Relaxed point defects in Zr2TiN3 (Immm)

Each is one defect in a periodic cell, named by the atoms that it adds and removes. Nearby atoms may have rearranged, and its site needn't be the most stable one. Unless it was free, the lattice is the bulk crystal's, which may come from another functional.

One N vacancy (N26Ti9Zr18), relaxed in r2SCAN:
53
Lattice="0 0 9.5029 9.5112 0 0 -4.7556 6.7406 -4.7514" pbc="T T T"
Zr 1.585 2.243 -1.557
Zr -1.582 2.264 -1.563
Zr 4.752 2.264 -1.563
N -1.577 4.495 -1.52
N 1.585 4.491 -1.53
N 4.748 4.495 -1.52
Ti 6.341 0 0.025
N 0 2.233 -0.003
N 3.17 2.233 -0.003
N 6.341 2.258 0.003
Ti -3.17 4.533 -0.023
Ti -0.012 4.45 -0.014
Ti 3.182 4.45 -0.014
N 4.767 0 1.52
N 7.914 0 1.52
N -1.589 4.492 1.522
N 1.585 4.49 1.513
N 4.76 4.492 1.522
Zr -1.575 2.241 1.564
Zr 4.746 2.241 1.564
Zr 1.585 2.278 1.575
Zr 3.208 0 3.216
Zr 6.341 0 3.168
Zr 9.473 0 3.216
N -0.008 2.246 3.232
N 3.178 2.246 3.232
N 6.341 2.25 3.222
Zr -3.17 4.498 3.195
Zr -0.003 4.477 3.189
Zr 3.174 4.477 3.189
Ti 1.585 2.208 4.729
Ti -1.573 2.29 4.737
Ti 4.744 2.29 4.737
N -1.586 4.508 4.748
N 4.756 4.508 4.748
N 1.585 0 4.757
N 4.764 0 4.762
N 7.917 0 4.762
N 1.585 4.483 4.754
Zr 0.013 0 6.317
Zr 3.157 0 6.317
Zr 6.341 0 6.325
N 0.004 2.249 6.274
N 3.166 2.249 6.274
N 6.341 2.251 6.264
Zr -0.01 4.499 6.316
Zr 3.18 4.499 6.316
Zr 6.341 4.463 6.326
N 1.585 0 7.99
N 4.773 0 7.968
N 7.909 0 7.968
Ti 3.263 0 9.43
Ti 9.419 0 9.43
